Relaxed structures: F-43m ThNiSn(110) on I-42d CuGaSe2(110)

3 cells of ThNiSn(110) on 2 of CuGaSe2(110), with [1-1-2] along [1-10]; the film is strained by −1.3% and −2.6% in the plane and +1.8% along its normal. The learned potential PET-MAD placed the film on the substrate, for up to three pairs of terminations. DFT then relaxed up to 6 Å on each side of the interface, with the rest of the substrate held and the rest of the film rigid, and the same atoms of each slab alone.

The interface (24 Cu, 24 Ga, 30 Ni, 48 Se, 30 Sn and 30 Th atoms), relaxed in r2SCAN+rVV10:
186
Lattice="4.6083 6.4309 0 -8.9742 6.4309 0 0 0 60.48" pbc="T T F"
Se -3.401 2.473 7.433
Se -5.584 8.904 7.433
Se -7.938 5.701 7.775
Se -1.146 5.7 7.775
Cu -1.494 3.41 8.379
Ga -5.898 6.819 8.353
Ga 0.893 6.819 8.353
Cu -3.676 9.841 8.379
Cu -6.474 9.459 9.575
Cu 0.317 9.459 9.575
Se 0.098 2.423 9.787
Se -4.485 5.522 9.783
Se 2.306 5.522 9.783
Ga -2.25 6.434 9.772
Ga 4.541 6.435 9.772
Se -2.085 8.853 9.787
Ga -1.067 3.226 11.743
Cu -5.586 6.423 11.728
Cu 1.205 6.423 11.728
Se -5.537 8.832 11.719
Se 1.254 8.832 11.719
Ga -3.25 9.657 11.743
Se -7.863 5.647 11.763
Se -1.071 5.647 11.763
Cu 0 0 13.722
Se 0.021 2.399 13.737
Ga -4.487 3.215 13.722
Ga 2.304 3.215 13.722
Se -4.448 5.639 13.706
Se 2.343 5.639 13.706
Cu -2.183 6.431 13.722
Se -2.161 8.83 13.737
Se -3.356 2.424 15.715
Cu -1.091 3.215 15.699
Se -1.07 5.615 15.684
Ga -5.579 6.431 15.699
Ga 1.213 6.431 15.699
Se -5.539 8.855 15.715
Cu -3.274 9.646 15.699
Se -3.253 12.045 15.684
Ga 0 0 17.677
Se 0.039 2.424 17.662
Cu -4.487 3.215 17.677
Cu 2.304 3.215 17.677
Se -4.466 5.615 17.693
Se 2.326 5.615 17.693
Ga -2.183 6.431 17.677
Se -2.144 8.855 17.662
Se -5.557 8.83 19.64
Se 1.234 8.83 19.64
Ga -1.091 3.215 19.655
Se -7.843 5.639 19.671
Se -1.052 5.639 19.671
Cu -5.579 6.431 19.655
Cu 1.213 6.431 19.655
Ga -3.274 9.646 19.655
Cu 0 0 21.633
Se 0.021 2.399 21.648
Ga -4.487 3.215 21.633
Ga 2.304 3.215 21.633
Se -4.448 5.639 21.618
Se 2.343 5.639 21.618
Cu -2.183 6.431 21.633
Se -2.161 8.83 21.648
Se -3.356 2.424 23.626
Cu -1.091 3.215 23.611
Se -1.07 5.615 23.596
Ga -5.579 6.431 23.611
Ga 1.213 6.431 23.611
Se -5.539 8.855 23.626
Cu -3.274 9.646 23.611
Se -3.253 12.045 23.596
Cu 2.214 3.222 25.527
Se -4.424 5.61 25.538
Ga -0.006 0.037 25.585
Se -0.032 2.452 25.614
Cu -4.468 3.203 25.623
Se 2.343 5.618 25.625
Ga -2.114 6.439 25.623
Se -2.127 8.857 25.551
Cu -5.698 6.686 27.289
Ga -3.374 9.622 27.472
Ga -1.197 3.239 27.627
Se -7.841 5.646 27.565
Se -0.817 5.655 27.57
Se 1.156 8.798 27.631
Se -5.703 9.062 27.642
Cu 1.49 6.419 27.769
Se -4.102 5.708 28.888
Se -0.003 2.289 29.537
Cu -1.869 6.631 29.495
Se -2.394 9.031 29.566
Ga -4.482 3.353 29.722
Ga -5.807 7.485 29.685
Se 2.638 5.712 29.785
Cu -8.4 6.311 29.954
Th -5.053 10.204 31.487
Th -2.191 1.652 31.577
Sn -6.76 5.001 31.795
Th -3.71 5.939 31.767
Sn -0.621 7.003 31.788
Ni -6.082 7.609 31.939
Sn 0.922 2.902 31.991
Ni -4.44 3.181 31.995
Ni 1.512 5.404 31.968
Sn 2.991 5.928 34.031
Ni -3.79 10.743 34.027
Ni -0.838 2.197 34.058
Sn -3.054 3.773 34.106
Ni -2.328 6.51 34.127
Sn -4.559 8.118 34.074
Th -1.494 9.165 34.121
Th -0.066 4.923 34.176
Th -7.592 6.995 34.177
Sn 0.68 2.739 36.459
Ni 1.466 5.416 36.459
Th -3.795 5.952 36.461
Sn -0.776 7.026 36.459
Ni -6.052 7.559 36.459
Th 2.268 8.096 36.461
Ni 0.011 9.703 36.459
Th -5.25 10.24 36.461
Sn -2.231 11.314 36.459
Ni -0.838 2.2 38.815
Sn -3.08 3.811 38.815
Th -0.036 4.881 38.816
Sn 2.984 5.955 38.815
Ni -2.293 6.488 38.815
Th -7.555 7.024 38.816
Sn -4.535 8.098 38.815
Th -1.491 9.168 38.816
Ni -3.748 10.775 38.815
Sn 0.68 2.739 41.171
Ni 1.466 5.416 41.17
Th -3.795 5.952 41.172
Sn -0.776 7.026 41.171
Ni -6.052 7.559 41.17
Th 2.268 8.096 41.172
Ni 0.011 9.703 41.17
Th -5.25 10.24 41.172
Sn -2.231 11.314 41.171
Ni -0.838 2.2 43.526
Sn -3.08 3.811 43.527
Th -0.036 4.881 43.528
Sn 2.984 5.955 43.527
Ni -2.293 6.488 43.526
Th -7.555 7.024 43.528
Sn -4.535 8.098 43.527
Th -1.491 9.168 43.528
Ni -3.748 10.775 43.526
Sn 0.68 2.739 45.883
Ni 1.466 5.416 45.882
Th -3.795 5.952 45.884
Sn -0.776 7.026 45.883
Ni -6.052 7.559 45.882
Th 2.268 8.096 45.884
Ni 0.011 9.703 45.882
Th -5.25 10.24 45.884
Sn -2.231 11.314 45.883
Ni -0.838 2.2 48.238
Sn -3.08 3.811 48.239
Th -0.036 4.881 48.24
Sn 2.984 5.955 48.239
Ni -2.293 6.488 48.238
Th -7.555 7.024 48.24
Sn -4.535 8.098 48.239
Th -1.491 9.168 48.24
Ni -3.748 10.775 48.238
Th -2.316 1.675 50.619
Sn 0.712 2.748 50.58
Sn -6.807 4.892 50.58
Ni 1.444 5.413 50.599
Th -3.771 5.962 50.619
Sn -0.743 7.036 50.58
Ni -6.074 7.557 50.599
Ni -0.011 9.701 50.599
Th -5.226 10.249 50.619
Ni -0.846 2.198 52.729
Ni -2.301 6.486 52.729
Ni -3.756 10.773 52.729
Th 0.037 4.902 52.89
Th -7.482 7.045 52.89
Th -1.419 9.189 52.89
Sn -2.988 3.858 53.018
Sn 3.075 6.002 53.018
Sn -4.444 8.145 53.018

The strained slab of F-43m ThNiSn(110) alone (30 Ni, 30 Sn and 30 Th atoms), relaxed in r2SCAN+rVV10:
90
Lattice="4.6083 6.4309 0 -8.9742 6.4309 0 0 0 34.56" pbc="T T F"
Th -2.234 1.73 6.709
Sn 0.82 2.832 6.653
Sn -6.699 4.976 6.653
Th -3.689 6.018 6.709
Sn -0.635 7.12 6.653
Th -5.144 10.305 6.709
Ni -4.515 3.336 6.982
Ni 1.548 5.48 6.982
Ni -5.971 7.623 6.982
Ni -0.884 2.215 8.973
Sn -3.005 3.866 9.049
Th 0.028 4.933 9.032
Sn 3.058 6.01 9.049
Ni -2.339 6.503 8.973
Th -7.491 7.077 9.032
Sn -4.461 8.153 9.049
Th -1.427 9.22 9.032
Ni -3.795 10.79 8.973
Th -2.308 1.71 11.391
Sn 0.711 2.784 11.39
Ni -4.566 3.317 11.39
Sn -6.808 4.927 11.39
Ni 1.498 5.46 11.39
Th -3.764 5.997 11.391
Sn -0.744 7.071 11.39
Ni -6.021 7.604 11.39
Th -5.219 10.284 11.391
Ni -0.806 2.245 13.745
Sn -3.048 3.855 13.746
Th -0.004 4.925 13.747
Sn 3.015 5.999 13.746
Ni -2.262 6.532 13.745
Th -7.523 7.069 13.747
Sn -4.504 8.143 13.746
Th -1.46 9.212 13.747
Ni -3.717 10.819 13.745
Th -2.308 1.71 16.103
Sn 0.711 2.784 16.102
Ni -4.566 3.317 16.101
Sn -6.808 4.927 16.102
Ni 1.498 5.46 16.101
Th -3.764 5.997 16.103
Sn -0.744 7.071 16.102
Ni -6.021 7.604 16.101
Th -5.219 10.284 16.103
Ni -0.806 2.245 18.457
Sn -3.048 3.855 18.458
Th -0.004 4.925 18.459
Sn 3.015 5.999 18.458
Ni -2.262 6.532 18.457
Th -7.523 7.069 18.459
Sn -4.504 8.143 18.458
Th -1.46 9.212 18.459
Ni -3.717 10.819 18.457
Th -2.308 1.71 20.815
Sn 0.711 2.784 20.814
Ni -4.566 3.317 20.813
Sn -6.808 4.927 20.814
Ni 1.498 5.46 20.813
Th -3.764 5.997 20.815
Sn -0.744 7.071 20.814
Ni -6.021 7.604 20.813
Th -5.219 10.284 20.815
Ni -0.806 2.245 23.169
Sn -3.048 3.855 23.17
Th -0.004 4.925 23.171
Sn 3.015 5.999 23.17
Ni -2.262 6.532 23.169
Th -7.523 7.069 23.171
Sn -4.504 8.143 23.17
Th -1.46 9.212 23.171
Ni -3.717 10.819 23.169
Sn 0.743 2.793 25.511
Ni -4.588 3.314 25.53
Sn -6.776 4.936 25.511
Ni 1.476 5.458 25.53
Sn -0.712 7.08 25.511
Ni -6.043 7.602 25.53
Th -2.284 1.719 25.55
Th -3.74 6.006 25.55
Th -5.195 10.294 25.55
Ni -0.814 2.243 27.66
Ni -2.27 6.53 27.66
Ni -3.725 10.817 27.66
Th 0.068 4.946 27.821
Th -7.451 7.09 27.821
Th -1.387 9.233 27.821
Sn -2.957 3.903 27.949
Sn 3.107 6.046 27.949
Sn -4.412 8.19 27.949
